Relaxed structures from a DFT study of Ti substituting for Ni at the (101) twin boundary in MnP-type NiSi

They can include metastable forms and reference structures, such as a clean host or a free molecule. Learned potentials proposed many of the starting structures, and made any amorphous part.

A periodic cell (Ni111Si112Ti), relaxed in r2SCAN with the first 40 atoms held:
224
Lattice="6.6893 7.5588 0 -6.6893 7.5588 0 0 0 26.6576" pbc="T T T"
Si -4.18 5.128 0.208
Si 2.509 5.129 0.208
Si -0.836 4.463 0.3
Ni -2.244 6.385 0.345
Ni 0.572 6.385 0.345
Ni 4.445 6.385 0.345
Si -0.836 12.023 0.3
Ni 0.572 13.943 0.345
Ni -2.636 4.137 1.7
Ni 0.964 4.137 1.699
Ni -2.636 11.696 1.7
Ni 0.964 11.696 1.699
Si 0.841 1.821 1.822
Ni -4.182 7.773 1.778
Ni 2.507 7.773 1.778
Si -2.514 9.378 1.822
Si 0.841 9.38 1.822
Si 4.175 9.378 1.822
Ni -0.835 7.816 1.908
Ni 5.854 7.816 1.908
Ni -0.835 4.036 24.75
Ni -0.835 11.595 24.75
Si -2.514 5.599 24.836
Si 0.841 5.6 24.835
Si 4.175 5.599 24.836
Si 0.841 13.159 24.835
Ni 2.507 3.994 24.88
Ni 2.507 11.553 24.88
Ni -5.725 7.917 24.958
Ni -2.636 7.916 24.958
Ni 0.964 7.916 24.958
Ni 4.053 7.916 24.958
Ni -2.244 2.605 26.313
Ni 0.572 2.605 26.313
Ni -2.244 10.165 26.313
Ni 0.572 10.164 26.313
Si -0.836 8.243 26.357
Si 5.853 8.243 26.357
Si -4.18 8.908 26.449
Si 2.509 8.908 26.449
Si -2.506 6.3 2.588
Si 0.833 6.299 2.585
Si 4.183 6.301 2.585
Si 0.829 13.858 2.586
Si -0.834 4.359 3.194
Si -0.837 11.921 3.197
Si 2.508 4.396 3.318
Si 2.505 11.953 3.317
Si -4.185 8.85 3.829
Si 2.507 8.855 3.829
Si -0.837 1.296 3.886
Si -0.833 8.85 3.886
Ni -2.506 2.857 4.03
Ni 0.833 2.856 4.033
Ni -2.505 10.413 4.026
Ni 0.828 10.415 4.034
Ni -4.188 6.598 4.134
Ni -0.831 6.562 4.14
Ni 2.509 6.602 4.137
Ni -0.84 14.125 4.143
Ni -2.513 8.185 5.441
Ni -0.825 4.344 5.504
Ni 2.515 4.349 5.549
Ni -5.855 8.199 5.465
Ni 0.848 8.199 5.465
Ni 4.175 8.201 5.457
Ni -0.84 11.91 5.507
Ni 2.497 11.901 5.546
Si -2.508 5.915 5.665
Si 0.843 5.936 5.697
Si 4.183 5.937 5.693
Si 0.828 13.496 5.697
Si -2.507 2.84 6.299
Si 0.849 2.845 6.311
Si -2.507 10.383 6.291
Si 0.814 10.404 6.312
Si -4.181 8.469 7.014
Si -0.836 8.463 7.01
Si 2.509 8.472 7.037
Si 5.852 8.467 7.032
Si -4.194 5.372 7.648
Si -0.827 5.365 7.633
Si -0.857 12.922 7.65
Si 2.527 5.371 7.662
Ni -2.51 6.948 7.755
Ni -5.864 6.953 7.827
Ni 0.841 6.952 7.827
Ni 4.18 6.964 7.806
Ni -0.837 3.11 7.871
Ni 2.543 3.104 7.892
Ni -0.875 10.659 7.889
Ni 2.506 10.671 7.877
Ni -2.507 4.692 9.191
Ni 0.861 4.738 9.197
Ni 0.808 12.297 9.198
Ni -4.176 8.414 9.274
Ni -0.84 8.414 9.275
Ni 2.511 8.463 9.306
Ni 5.851 8.462 9.306
Ni -2.507 12.246 9.28
Si 0.835 2.453 9.426
Si 0.836 10.012 9.427
Si 4.181 10.019 9.516
Si -2.51 10.026 9.653
Si -2.509 6.87 9.955
Si 4.181 6.922 10.034
Si -5.858 6.942 10.133
Si 0.838 6.941 10.133
Si -4.211 4.961 10.736
Si -0.806 4.962 10.736
Si 2.513 5.037 10.783
Si -0.841 12.597 10.785
Si -4.218 9.416 11.351
Si -0.801 9.415 11.35
Si -0.835 1.967 11.507
Ni 0.896 3.485 11.452
Si 2.504 9.527 11.508
Ni 0.773 11.044 11.454
Ni -2.508 3.563 11.579
Ni -3.994 7.145 11.637
Ni -1.025 7.145 11.637
Ni 2.623 7.217 11.635
Ni 5.737 7.217 11.636
Ti -2.509 11.013 12.362
Ni -0.522 4.944 12.978
Ni 2.207 5.033 13.025
Si -5.839 6.906 13.03
Si 0.822 6.907 13.029
Si -2.508 8.455 13.037
Ni 2.195 12.504 12.979
Ni -0.537 12.593 13.027
Si 4.179 6.252 13.147
Si -2.509 5.921 13.175
Ni -4.606 8.816 13.592
Ni -0.408 8.817 13.591
Si 4.181 9.949 13.557
Ni -0.554 1.203 13.678
Si 0.842 3.185 13.697
Ni 2.226 8.761 13.679
Si 0.831 10.746 13.699
Ni -0.981 3.444 15.038
Ni 2.642 3.511 15.012
Ni 2.654 11.003 15.039
Ni -0.969 11.07 15.012
Ni -2.508 7.321 15.095
Ni 4.179 7.404 15.109
Si -4.202 5.742 15.18
Si -0.817 5.741 15.181
Si 2.513 5.807 15.182
Ni -5.829 7.347 15.246
Ni 0.811 7.346 15.245
Si -0.844 13.366 15.183
Si -4.152 8.891 15.834
Si -0.864 8.892 15.832
Si -0.816 1.289 15.928
Si 2.488 8.848 15.929
Si 0.859 3.237 16.51
Si 0.813 10.797 16.509
Si -2.507 10.755 16.596
Si -2.507 3.191 16.66
Si -2.508 6.271 17.177
Si 0.832 6.301 17.227
Si 4.181 6.307 17.171
Si 0.84 13.86 17.228
Ni -0.818 4.716 17.362
Ni 2.513 4.746 17.359
Ni -2.506 8.534 17.423
Ni -0.84 12.305 17.359
Ni 2.492 12.275 17.361
Ni 0.878 1.033 17.451
Ni 4.182 8.546 17.463
Ni 0.792 8.592 17.451
Ni 0.848 3.221 18.824
Ni -4.169 6.93 18.787
Ni -0.849 6.927 18.791
Ni 2.508 6.941 18.787
Ni 5.851 6.938 18.791
Ni -2.509 10.786 18.844
Ni 0.819 10.781 18.824
Ni -2.509 3.221 18.879
Si -0.823 1.636 19.01
Si -4.165 9.198 18.999
Si -0.854 9.19 19.012
Si 2.492 9.202 18.997
Si -0.828 4.719 19.633
Si 2.511 4.735 19.624
Si -0.839 12.289 19.629
Si 2.501 12.284 19.628
Si -2.506 6.642 20.366
Si -5.853 6.654 20.359
Si 0.83 6.654 20.36
Si 4.183 6.657 20.365
Si 0.84 2.189 20.957
Si -2.507 9.749 20.96
Si 0.831 9.749 20.957
Si 4.183 9.735 20.976
Ni -4.177 8.159 21.108
Ni -0.838 8.16 21.148
Ni 2.502 8.162 21.11
Ni -2.514 4.442 21.202
Ni 0.848 4.447 21.196
Ni 5.861 8.161 21.151
Ni -2.514 12.01 21.201
Ni 0.837 12.006 21.197
Ni -0.833 2.8 22.516
Ni 2.51 2.836 22.521
Ni -0.839 10.36 22.515
Ni 2.503 10.394 22.522
Ni -2.505 6.648 22.631
Ni -5.858 6.652 22.631
Ni 0.829 6.652 22.631
Ni 4.185 6.654 22.632
Si -4.184 5.085 22.83
Si -0.835 5.085 22.774
Si 2.508 5.088 22.831
Si -0.838 12.647 22.776
Si -4.18 8.187 23.34
Si 2.506 8.188 23.341
Si -0.838 8.151 23.46
Si 5.854 8.152 23.461
Si 0.834 2.525 24.072
Si -2.506 10.084 24.074
Si 0.83 10.083 24.072
Si 4.184 10.085 24.071

A periodic cell (Ni111Si112Ti), relaxed in r2SCAN with the first 40 atoms held:
224
Lattice="6.6893 7.5588 0 -6.6893 7.5588 0 0 0 26.6576" pbc="T T T"
Si -4.18 5.128 0.208
Si 2.509 5.129 0.208
Si -0.836 4.463 0.3
Ni -2.244 6.385 0.345
Ni 0.572 6.385 0.345
Ni 4.445 6.385 0.345
Si -0.836 12.023 0.3
Ni 0.572 13.943 0.345
Ni -2.636 4.137 1.7
Ni 0.964 4.137 1.699
Ni -2.636 11.696 1.7
Ni 0.964 11.696 1.699
Si 0.841 1.821 1.822
Ni -4.182 7.773 1.778
Ni 2.507 7.773 1.778
Si -2.514 9.378 1.822
Si 0.841 9.38 1.822
Si 4.175 9.378 1.822
Ni -0.835 7.816 1.908
Ni 5.854 7.816 1.908
Ni -0.835 4.036 24.75
Ni -0.835 11.595 24.75
Si -2.514 5.599 24.836
Si 0.841 5.6 24.835
Si 4.175 5.599 24.836
Si 0.841 13.159 24.835
Ni 2.507 3.994 24.88
Ni 2.507 11.553 24.88
Ni -5.725 7.917 24.958
Ni -2.636 7.916 24.958
Ni 0.964 7.916 24.958
Ni 4.053 7.916 24.958
Ni -2.244 2.605 26.313
Ni 0.572 2.605 26.313
Ni -2.244 10.165 26.313
Ni 0.572 10.164 26.313
Si -0.836 8.243 26.357
Si 5.853 8.243 26.357
Si -4.18 8.908 26.449
Si 2.509 8.908 26.449
Si -2.501 6.304 2.582
Si 0.834 6.302 2.58
Si 4.183 6.304 2.581
Si 0.834 13.862 2.582
Si -0.831 4.367 3.19
Si -0.836 11.929 3.184
Si 2.51 4.405 3.309
Si 2.51 11.966 3.307
Si -4.175 8.86 3.822
Si 2.511 8.864 3.82
Si -0.832 1.306 3.878
Si -0.833 8.861 3.879
Ni -2.502 2.87 4.016
Ni 0.838 2.865 4.017
Ni -2.501 10.423 4.018
Ni 0.833 10.426 4.012
Ni -4.175 6.608 4.127
Ni -0.829 6.571 4.136
Ni 2.508 6.61 4.128
Ni -0.835 14.133 4.132
Ni -5.837 8.212 5.442
Ni -2.505 8.208 5.447
Ni 0.851 8.211 5.44
Ni 4.179 8.218 5.438
Ni -0.822 4.368 5.498
Ni 2.517 4.362 5.534
Ni -0.829 11.924 5.487
Ni 2.513 11.927 5.53
Si -2.498 5.941 5.673
Si 4.188 5.95 5.667
Si 0.845 5.953 5.691
Si 0.841 13.51 5.675
Si -2.496 2.863 6.282
Si 0.849 2.854 6.281
Si -2.5 10.41 6.28
Si 0.836 10.414 6.275
Si -4.174 8.485 7.019
Si -0.817 8.477 7.005
Si 2.513 8.495 7.009
Si 5.862 8.489 6.994
Si -4.183 5.408 7.633
Si -0.799 5.394 7.647
Si 2.524 5.398 7.633
Si -0.84 12.95 7.62
Ni -0.811 3.139 7.844
Ni -5.859 6.986 7.797
Ni -2.492 6.976 7.771
Ni 0.861 6.979 7.816
Ni 4.186 6.985 7.768
Ni -0.834 10.69 7.837
Ni 2.506 10.697 7.845
Ni 2.523 3.131 7.857
Ni -2.499 4.765 9.154
Ni 0.914 4.784 9.222
Ni 4.174 4.751 9.178
Ni 0.827 12.347 9.17
Ni -4.169 8.491 9.283
Ni -0.801 8.461 9.266
Ni 2.508 8.474 9.276
Ni 5.862 8.479 9.258
Si 0.862 2.494 9.438
Si -2.475 10.034 9.447
Si 0.836 10.053 9.411
Si 4.177 10.05 9.4
Si 4.185 6.94 9.998
Si -2.498 6.961 10.003
Si -5.842 7.001 10.087
Si 0.867 6.975 10.123
Si -4.19 5.087 10.707
Si -0.812 5.06 10.716
Si -0.827 12.655 10.753
Si 2.554 5.027 10.902
Si -0.878 2.011 11.351
Ni 0.817 3.545 11.446
Ni -2.524 3.607 11.396
Si 2.519 9.565 11.439
Ni -2.412 11.131 11.445
Ni 0.847 11.107 11.39
Si -0.796 9.501 11.46
Si -4.152 9.573 11.489
Ni -4.081 7.243 11.596
Ni -0.927 7.213 11.599
Ni 2.636 7.262 11.615
Ni 5.77 7.258 11.604
Ni -4.345 4.946 12.97
Ni -0.74 4.956 12.975
Si 0.821 6.892 13.015
Ni -0.504 12.528 12.988
Si -2.53 6.486 13.132
Si -5.823 6.867 13.05
Si 4.291 7.996 13.155
Ti 3.747 5.398 13.271
Ni -0.35 1.352 13.52
Si -2.529 3.127 13.54
Si -2.502 10.155 13.468
Si 0.964 3.329 13.648
Si 0.793 10.657 13.598
Ni -0.632 8.75 13.672
Ni -4.366 8.782 13.665
Ni 2.256 8.781 13.668
Ni -0.854 3.461 15.046
Ni -1.017 11.047 15.029
Ni 2.697 3.463 15.061
Si -0.84 5.761 15.149
Ni 2.515 11.025 15.069
Si -0.886 13.377 15.142
Si -4.183 5.769 15.151
Ni 0.844 7.299 15.229
Ni 4.009 7.251 15.241
Ni -5.835 7.362 15.225
Ni -2.509 7.367 15.177
Si 2.405 5.664 15.425
Si -0.872 1.23 15.783
Si -0.843 8.843 15.909
Si -4.18 8.85 15.934
Si 2.468 8.879 15.946
Si -2.504 3.174 16.588
Si 0.86 3.191 16.558
Si 0.771 10.777 16.555
Si -2.492 10.731 16.711
Si -2.521 6.26 17.186
Si 0.823 13.842 17.19
Si 4.159 6.244 17.292
Si 0.804 6.266 17.272
Ni -0.855 4.695 17.367
Ni 4.198 8.527 17.439
Ni -0.828 12.277 17.385
Ni 2.489 12.271 17.355
Ni 0.792 0.999 17.457
Ni 2.477 4.668 17.475
Ni -2.501 8.52 17.489
Ni 0.802 8.554 17.479
Ni -2.518 3.202 18.845
Ni -4.194 6.915 18.788
Ni -0.86 6.91 18.81
Ni 2.485 6.922 18.845
Ni 5.854 6.913 18.811
Ni 0.818 3.196 18.856
Ni -2.521 10.764 18.921
Ni 0.821 10.764 18.852
Si -0.85 1.617 19.023
Si -4.204 9.173 19.009
Si 2.501 9.183 18.994
Si -0.85 9.174 19.053
Si -0.854 4.701 19.638
Si 2.5 12.269 19.622
Si 2.487 4.71 19.709
Si -0.831 12.27 19.657
Si -5.856 6.639 20.373
Si -2.524 6.633 20.372
Si 0.809 6.635 20.39
Si 4.179 6.637 20.378
Si 0.825 2.171 20.975
Si -2.516 9.721 21.005
Si 0.829 9.732 20.974
Si 4.175 9.729 20.963
Ni -4.191 8.144 21.124
Ni 2.5 8.153 21.121
Ni -2.529 4.431 21.205
Ni 0.809 4.43 21.225
Ni -0.843 8.143 21.174
Ni 5.846 8.146 21.159
Ni -2.508 11.991 21.228
Ni 0.849 11.993 21.209
Ni -0.85 2.793 22.52
Ni 2.497 2.834 22.532
Ni -0.836 10.355 22.528
Ni 2.508 10.385 22.525
Ni -5.858 6.647 22.637
Ni -2.514 6.647 22.637
Ni 0.819 6.646 22.649
Ni 4.183 6.644 22.641
Si -4.184 5.08 22.836
Si -0.854 5.083 22.782
Si 2.5 5.086 22.837
Si -0.832 12.643 22.782
Si -4.185 8.187 23.348
Si 2.507 8.181 23.345
Si 5.85 8.147 23.466
Si -0.84 8.151 23.476
Si 0.824 2.523 24.074
Si -2.509 10.086 24.075
Si 0.834 10.081 24.076
Si 4.18 10.08 24.077

A periodic cell (Ni111Si112Ti), relaxed in r2SCAN with the first 40 atoms held:
224
Lattice="6.6893 7.5588 0 -6.6893 7.5588 0 0 0 26.6576" pbc="T T T"
Si -4.18 5.128 0.208
Si 2.509 5.129 0.208
Si -0.836 4.463 0.3
Ni -2.244 6.385 0.345
Ni 0.572 6.385 0.345
Ni 4.445 6.385 0.345
Si -0.836 12.023 0.3
Ni 0.572 13.943 0.345
Ni -2.636 4.137 1.7
Ni 0.964 4.137 1.699
Ni -2.636 11.696 1.7
Ni 0.964 11.696 1.699
Si 0.841 1.821 1.822
Ni -4.182 7.773 1.778
Ni 2.507 7.773 1.778
Si -2.514 9.378 1.822
Si 0.841 9.38 1.822
Si 4.175 9.378 1.822
Ni -0.835 7.816 1.908
Ni 5.854 7.816 1.908
Ni -0.835 4.036 24.75
Ni -0.835 11.595 24.75
Si -2.514 5.599 24.836
Si 0.841 5.6 24.835
Si 4.175 5.599 24.836
Si 0.841 13.159 24.835
Ni 2.507 3.994 24.88
Ni 2.507 11.553 24.88
Ni -5.725 7.917 24.958
Ni -2.636 7.916 24.958
Ni 0.964 7.916 24.958
Ni 4.053 7.916 24.958
Ni -2.244 2.605 26.313
Ni 0.572 2.605 26.313
Ni -2.244 10.165 26.313
Ni 0.572 10.164 26.313
Si -0.836 8.243 26.357
Si 5.853 8.243 26.357
Si -4.18 8.908 26.449
Si 2.509 8.908 26.449
Si -2.512 6.305 2.582
Si 0.829 6.303 2.582
Si 4.182 6.304 2.581
Si 0.829 13.86 2.581
Si -0.839 4.371 3.184
Si -0.839 11.927 3.187
Si 2.508 4.405 3.307
Si 2.503 11.962 3.312
Si -4.187 8.861 3.823
Si 2.503 8.864 3.821
Si -0.842 1.306 3.877
Si -0.845 8.86 3.879
Ni -2.51 2.869 4.017
Ni 0.827 2.868 4.012
Ni -2.511 10.423 4.018
Ni 0.823 10.424 4.016
Ni -4.19 6.607 4.131
Ni -0.843 6.572 4.132
Ni 2.503 6.61 4.127
Ni -0.839 14.132 4.134
Ni -5.857 8.211 5.44
Ni -2.522 8.207 5.448
Ni 0.831 8.211 5.442
Ni 4.17 8.218 5.438
Ni -0.84 4.368 5.488
Ni 2.502 4.364 5.53
Ni -0.843 11.922 5.492
Ni 2.496 11.926 5.539
Si -2.516 5.941 5.672
Si 4.176 5.949 5.668
Si 0.829 5.951 5.677
Si 0.826 13.512 5.691
Si -2.517 2.862 6.284
Si 0.828 2.855 6.275
Si -2.513 10.41 6.28
Si 0.815 10.412 6.281
Si -4.2 8.482 7.01
Si -0.843 8.479 7.015
Si 2.499 8.493 6.999
Si 5.848 8.49 7.004
Si -0.837 5.4 7.62
Si 2.51 5.398 7.634
Si -0.854 12.947 7.619
Si -4.223 5.4 7.661
Ni -0.836 3.135 7.841
Ni 2.504 3.133 7.842
Ni -5.883 6.977 7.816
Ni -2.528 6.975 7.771
Ni 0.835 6.986 7.799
Ni 4.176 6.984 7.767
Ni 2.479 10.7 7.849
Ni -0.853 10.686 7.852
Ni -2.514 4.764 9.153
Ni 0.844 4.788 9.171
Ni 4.193 4.75 9.179
Ni 0.755 12.341 9.223
Ni -4.216 8.461 9.267
Ni -0.849 8.488 9.283
Ni 2.501 8.477 9.257
Ni 5.856 8.473 9.277
Si 0.834 2.494 9.412
Si -2.542 10.033 9.447
Si 4.186 10.049 9.399
Si 0.809 10.051 9.438
Si 4.178 6.938 9.997
Si -2.521 6.959 10.003
Si -5.888 6.973 10.125
Si 0.823 7.001 10.088
Si -4.206 5.058 10.715
Si -0.827 5.087 10.707
Si 2.5 5.094 10.754
Si -0.879 12.584 10.909
Si 2.55 9.567 11.346
Si -0.852 2.004 11.439
Ni 0.821 3.547 11.391
Ni -2.495 3.607 11.395
Ni -2.606 11.13 11.446
Ni 0.855 11.099 11.449
Si -4.225 9.502 11.463
Si -0.869 9.571 11.488
Ni -4.092 7.212 11.598
Ni -0.939 7.242 11.597
Ni 2.596 7.256 11.605
Ni 5.72 7.261 11.619
Ni -0.674 4.947 12.97
Ni -4.277 4.956 12.976
Ni 2.167 4.971 12.989
Si -5.84 6.895 13.015
Si 0.804 6.871 13.048
Si -2.491 6.49 13.134
Si 4.065 8.011 13.16
Ti 4.6 5.403 13.271
Si -2.492 3.149 13.544
Ni 2.011 8.918 13.513
Si -2.518 10.155 13.469
Si 0.88 3.096 13.599
Ni -0.582 1.219 13.668
Ni -4.385 8.748 13.673
Ni -0.654 8.783 13.665
Si 0.702 10.894 13.652
Ni 2.689 3.49 15.03
Ni 2.52 11.023 15.048
Ni -0.84 3.466 15.068
Si 2.554 5.821 15.142
Ni -1.032 11.025 15.06
Si -4.182 5.764 15.15
Si -0.838 5.769 15.154
Ni -5.866 7.299 15.231
Ni 4.353 7.251 15.24
Ni -2.511 7.367 15.179
Ni 0.814 7.363 15.224
Si -0.736 13.223 15.425
Si 2.543 8.789 15.776
Si -0.797 1.322 15.947
Si -4.174 8.842 15.911
Si -0.839 8.853 15.934
Si -2.514 3.175 16.584
Si 0.9 3.218 16.555
Si 0.807 10.752 16.559
Si -2.526 10.732 16.713
Si -2.496 6.26 17.187
Si 0.846 6.284 17.189
Si 4.202 6.246 17.291
Si 0.866 13.825 17.273
Ni -0.818 4.711 17.356
Ni 2.498 4.721 17.385
Ni 4.163 8.528 17.437
Ni 2.528 12.256 17.367
Ni 0.868 0.995 17.479
Ni -2.512 8.52 17.489
Ni 0.877 8.559 17.456
Ni -0.806 12.228 17.476
Ni -2.501 3.202 18.844
Ni -4.158 6.914 18.805
Ni -0.825 6.912 18.794
Ni 2.502 6.917 18.805
Ni 0.845 3.206 18.851
Ni 5.873 6.92 18.851
Ni -2.499 10.766 18.921
Ni 0.849 10.755 18.857
Si -0.833 1.617 19.004
Si -4.171 9.183 19.038
Si -0.817 9.167 19.023
Si 2.519 9.183 19.009
Si -4.164 4.708 19.633
Si -0.829 4.704 19.627
Si 2.502 4.717 19.652
Si -0.816 12.262 19.713
Si -5.833 6.634 20.388
Si -2.489 6.634 20.373
Si 0.831 6.64 20.374
Si 4.184 6.637 20.378
Si 0.841 2.174 20.973
Si -2.5 9.722 21.005
Si 0.844 9.729 20.975
Si 4.19 9.729 20.962
Ni -4.174 8.142 21.13
Ni 2.517 8.146 21.118
Ni -2.501 4.431 21.206
Ni 0.835 4.434 21.21
Ni -0.827 8.146 21.168
Ni 5.862 8.152 21.16
Ni -2.52 11.993 21.228
Ni 0.873 11.989 21.225
Ni -0.838 2.791 22.518
Ni 2.506 2.832 22.534
Ni -0.827 10.356 22.527
Ni 2.519 10.387 22.527
Ni -5.848 6.646 22.648
Ni -2.499 6.648 22.638
Ni 0.83 6.646 22.639
Ni 4.186 6.644 22.641
Si -4.167 5.082 22.838
Si -0.836 5.081 22.779
Si 2.503 5.084 22.838
Si -0.829 12.644 22.781
Si 2.51 8.183 23.345
Si -4.179 8.188 23.352
Si -0.834 8.15 23.472
Si 5.854 8.146 23.465
Si 0.83 2.523 24.075
Si -2.503 10.085 24.075
Si 0.839 10.082 24.075
Si 4.186 10.08 24.077

A periodic cell (Ni111Si112Ti), relaxed in r2SCAN with the first 40 atoms held:
224
Lattice="6.6893 7.5588 0 -6.6893 7.5588 0 0 0 26.6576" pbc="T T T"
Si -4.18 5.128 0.208
Si 2.509 5.129 0.208
Si -0.836 4.463 0.3
Ni -2.244 6.385 0.345
Ni 0.572 6.385 0.345
Ni 4.445 6.385 0.345
Si -0.836 12.023 0.3
Ni 0.572 13.943 0.345
Ni -2.636 4.137 1.7
Ni 0.964 4.137 1.699
Ni -2.636 11.696 1.7
Ni 0.964 11.696 1.699
Si 0.841 1.821 1.822
Ni -4.182 7.773 1.778
Ni 2.507 7.773 1.778
Si -2.514 9.378 1.822
Si 0.841 9.38 1.822
Si 4.175 9.378 1.822
Ni -0.835 7.816 1.908
Ni 5.854 7.816 1.908
Ni -0.835 4.036 24.75
Ni -0.835 11.595 24.75
Si -2.514 5.599 24.836
Si 0.841 5.6 24.835
Si 4.175 5.599 24.836
Si 0.841 13.159 24.835
Ni 2.507 3.994 24.88
Ni 2.507 11.553 24.88
Ni -5.725 7.917 24.958
Ni -2.636 7.916 24.958
Ni 0.964 7.916 24.958
Ni 4.053 7.916 24.958
Ni -2.244 2.605 26.313
Ni 0.572 2.605 26.313
Ni -2.244 10.165 26.313
Ni 0.572 10.164 26.313
Si -0.836 8.243 26.357
Si 5.853 8.243 26.357
Si -4.18 8.908 26.449
Si 2.509 8.908 26.449
Si -2.504 6.304 2.583
Si 0.832 6.303 2.581
Si 4.18 6.306 2.583
Si 0.832 13.864 2.585
Si -0.832 4.369 3.191
Si -0.84 11.933 3.192
Si 2.508 4.407 3.311
Si 2.508 11.966 3.309
Si -4.177 8.859 3.826
Si 2.501 8.868 3.821
Si -0.832 1.307 3.88
Si -0.84 8.865 3.876
Ni -2.504 2.871 4.008
Ni 0.837 2.866 4.021
Ni -2.506 10.427 4.02
Ni 0.823 10.434 4.016
Ni -4.178 6.609 4.131
Ni -0.834 6.573 4.137
Ni 2.503 6.613 4.13
Ni -0.841 14.135 4.137
Ni 0.83 8.22 5.441
Ni 4.171 8.213 5.43
Ni -0.826 4.371 5.497
Ni 2.509 4.363 5.535
Ni -5.84 8.216 5.451
Ni -2.503 8.213 5.451
Ni -0.842 11.939 5.503
Ni 2.506 11.931 5.532
Si -2.501 5.95 5.684
Si 0.839 5.959 5.692
Si 4.175 5.958 5.688
Si 0.833 13.513 5.682
Si -2.506 2.858 6.266
Si 0.84 2.856 6.289
Si -2.504 10.414 6.285
Si 0.819 10.426 6.283
Si -4.167 8.49 7.026
Si -0.828 8.49 7.031
Si 2.501 8.498 6.987
Si 5.841 8.475 6.998
Si -4.173 5.413 7.633
Si -0.818 5.395 7.642
Si 2.508 5.389 7.636
Si -0.862 12.976 7.656
Ni -0.843 3.128 7.829
Ni -5.852 6.989 7.787
Ni -2.489 6.987 7.799
Ni 0.847 6.981 7.822
Ni 4.152 6.985 7.811
Ni 2.512 10.698 7.833
Ni 2.519 3.134 7.865
Ni -0.855 10.712 7.858
Ni -2.502 4.772 9.164
Ni 0.858 4.758 9.18
Ni 4.153 4.788 9.236
Ni 0.84 12.34 9.155
Ni -4.146 8.502 9.293
Ni -0.84 8.496 9.297
Ni 2.501 8.476 9.253
Ni 5.835 8.48 9.25
Si 0.83 2.471 9.409
Si 4.175 10.043 9.414
Si 0.834 10.056 9.396
Si -2.5 10.075 9.478
Si -5.864 7.006 10.052
Si -2.457 6.971 10.074
Si 1 6.958 10.136
Si 4.043 6.989 10.114
Si -0.841 5.047 10.736
Si -4.183 5.121 10.705
Si -0.795 12.637 10.749
Si 2.509 5.056 10.864
Si -0.889 1.993 11.428
Ni -2.609 3.541 11.405
Ni 0.8 3.544 11.393
Si 2.465 9.459 11.365
Ni 0.906 11.12 11.381
Ni 5.794 7.254 11.535
Si -4.18 9.56 11.506
Si -0.782 9.563 11.487
Ni -2.466 11.157 11.487
Ni -0.724 7.222 11.589
Ni -4.157 7.254 11.565
Si 3.964 7.002 12.816
Si 1.055 7.784 12.859
Ni -1.065 4.895 12.953
Ni -4.235 4.972 12.973
Si -5.867 6.869 13.021
Ni -0.431 12.496 12.973
Si -2.488 6.752 13.064
Ti 1.402 5.311 13.195
Si 0.782 2.651 13.44
Si -2.589 10.263 13.53
Si -2.474 3.182 13.617
Ni 5.646 8.735 13.624
Ni 2.832 8.85 13.604
Si 0.848 10.592 13.568
Ni -4.209 8.628 13.668
Ni -0.88 8.724 13.677
Ni 3.978 4.983 13.805
Ni 2.388 3.387 15.037
Ni -0.674 3.472 15.03
Ni -0.932 10.98 15.029
Si -0.774 5.784 15.092
Ni 0.956 7.289 15.136
Ni 2.502 11.026 15.071
Si -4.196 5.778 15.153
Ni -5.926 7.326 15.194
Ni -2.489 7.332 15.209
Ni 4.139 7.264 15.157
Si -0.87 13.261 15.17
Si 2.532 5.651 15.444
Si -0.868 1.264 15.881
Si -4.21 8.779 15.924
Si -0.817 8.8 15.91
Si 2.552 8.873 15.894
Si -2.454 3.216 16.552
Si -2.575 10.707 16.599
Si 0.8 10.746 16.555
Si 0.847 3.146 16.671
Si -2.504 6.24 17.173
Si 0.814 13.794 17.182
Si 0.84 6.271 17.253
Si 4.189 6.265 17.26
Ni -0.821 4.706 17.365
Ni 0.856 8.528 17.433
Ni -0.853 12.23 17.373
Ni 2.503 12.255 17.355
Ni 0.803 0.949 17.482
Ni 2.507 4.671 17.481
Ni -2.504 8.511 17.472
Ni 4.191 8.54 17.459
Ni -2.501 3.207 18.846
Ni -4.186 6.894 18.781
Ni -0.848 6.906 18.796
Ni 2.514 6.927 18.841
Ni 5.855 6.904 18.812
Ni 0.823 10.752 18.836
Ni 0.84 3.19 18.899
Ni -2.517 10.741 18.868
Si -0.841 1.61 19.038
Si -4.185 9.153 19.013
Si -0.836 9.163 19.014
Si 2.509 9.19 18.997
Si -0.839 4.705 19.638
Si -0.837 12.253 19.641
Si 2.504 12.257 19.62
Si 2.512 4.713 19.71
Si -5.853 6.625 20.368
Si -2.515 6.633 20.364
Si 0.823 6.635 20.376
Si 4.192 6.629 20.386
Si 0.839 2.159 20.996
Si -2.511 9.718 20.981
Si 0.829 9.726 20.958
Si 4.186 9.73 20.965
Ni -4.183 8.131 21.124
Ni 2.51 8.153 21.116
Ni -2.519 4.431 21.2
Ni 0.824 4.427 21.225
Ni -0.838 8.14 21.159
Ni 5.853 8.14 21.167
Ni -2.497 11.981 21.225
Ni 0.846 11.985 21.203
Ni -0.843 2.792 22.524
Ni -0.833 10.35 22.52
Ni -4.179 10.39 22.533
Ni 2.505 10.382 22.519
Ni -5.855 6.643 22.635
Ni -2.511 6.642 22.632
Ni 0.826 6.643 22.64
Ni 4.189 6.643 22.646
Si -4.182 5.076 22.83
Si -0.847 5.082 22.781
Si 2.507 5.083 22.837
Si -0.827 12.639 22.781
Si -4.181 8.184 23.348
Si 2.507 8.179 23.343
Si -0.838 8.145 23.465
Si 5.853 8.148 23.472
Si 0.831 2.524 24.074
Si -2.503 10.083 24.074
Si 0.833 10.079 24.073
Si 4.179 10.081 24.075
